Relaxed point defects in N6Pm8Al3 (P-3m1)

Each is one defect in a periodic cell, named by the atoms that it adds and removes. Nearby atoms may have rearranged, and its site needn't be the most stable one. Unless it was free, the lattice is the bulk crystal's, which may come from another functional.

One Al vacancy (Al17N36Pm48), relaxed in r2SCAN:
101
Lattice="0 0 -13.8579 10.8913 6.2881 -13.8579 10.8913 -6.2881 13.8579" pbc="T T T"
Al 10.899 3.769 -20.772
Pm 9.091 3.12 -18.141
Pm 12.718 3.147 -18.106
N 14.54 2.081 -16.879
N 9.098 5.232 -16.879
N 3.638 2.092 -16.838
N 7.264 2.104 -16.846
N 10.896 2.082 -16.848
Pm 5.447 1.047 -15.278
Pm 12.728 1.043 -15.291
Pm 16.319 1.041 -15.308
Pm 19.983 1.032 -15.291
Pm 9.059 1.051 -15.291
Pm 7.267 4.192 -15.252
Pm 10.888 4.211 -15.308
Pm 14.525 4.187 -15.252
N 10.894 0.003 -13.862
N 14.526 0.002 -13.858
N 18.153 0.002 -13.859
N 9.076 3.15 -13.861
N 12.705 3.142 -13.859
N 16.332 3.141 -13.861
N 10.892 6.284 -13.858
Pm 10.89 2.1 -12.476
Pm 18.148 2.095 -12.476
Pm 7.262 2.092 -12.429
Pm 14.528 2.08 -12.41
Pm 9.092 5.243 -12.41
Pm 12.687 5.248 -12.425
N 1.789 1.029 -10.854
N 9.058 1.034 -10.876
N 12.707 1.03 -10.851
N 5.434 1.055 -10.885
N 7.277 4.176 -10.867
N 16.313 1.039 -10.842
N 10.887 4.217 -10.842
Pm 3.629 -0.001 -9.622
Pm 10.885 -0.012 -9.643
Pm 18.15 0.002 -9.619
Pm 9.092 3.116 -9.583
Pm 12.704 3.145 -9.619
Pm 7.222 0.023 -9.499
Pm 14.511 0.003 -9.401
Al 19.525 -1.235 -6.953
Al 14.462 2.573 -6.953
Al 14.478 -2.57 -6.91
Al 7.784 -1.95 -6.917
Al 16.798 -1.372 -6.945
Al 2.326 -1.285 -6.945
Al 5.157 -1.339 -6.945
Al 12.165 -1.295 -6.945
Al 9.211 0.522 -6.917
Al 5.006 1.302 -6.924
Al 12.004 1.349 -6.921
Al 16.707 1.253 -6.914
Al 7.369 2.492 -6.945
Pm 14.513 0.001 -4.458
Pm 7.203 0.033 -4.368
Pm 5.474 -3.145 -4.283
Pm 9.08 -3.13 -4.215
Pm 12.696 -3.138 -4.245
Pm 16.334 -3.138 -4.24
Pm 3.623 0 -4.24
Pm 10.881 -0.01 -4.215
Pm 18.155 -0.012 -4.248
N 7.275 -4.189 -2.99
N 10.887 -4.214 -3
N 5.441 -1.055 -2.988
N 1.785 -1.029 -3.014
N 9.045 -1.03 -2.997
N 12.723 -1.033 -3
N 16.305 -1.031 -3.014
Pm 12.687 -5.25 -1.442
Pm 7.249 -2.083 -1.433
Pm 10.896 -2.099 -1.375
Pm 14.521 -2.074 -1.442
N 9.075 -3.148 -0.004
N 12.701 -3.141 -0.002
N 16.334 -3.138 -0.002
N 3.624 -0.001 -0.002
N 7.261 0 -0.006
Pm 10.894 -4.217 1.437
Pm 14.52 -4.191 1.384
Pm 5.45 -1.047 1.429
Pm 9.058 -1.038 1.411
Pm 12.73 -1.038 1.437
Pm 16.32 -1.035 1.433
N 9.092 -5.232 3.007
N 3.653 -2.102 2.991
N 7.264 -2.074 2.982
N 10.895 -2.098 2.974
N 14.525 -2.064 3.004
Pm 9.084 -3.132 4.215
Pm 12.717 -3.15 4.25
Pm 16.337 -3.143 4.236
Pm 5.478 -3.144 4.275
Pm 10.883 -6.281 4.457
Al 13.095 -4.965 6.948
Al 8.464 -4.782 6.937
Al 10.834 -3.599 6.913
Pm 10.886 -6.282 9.4
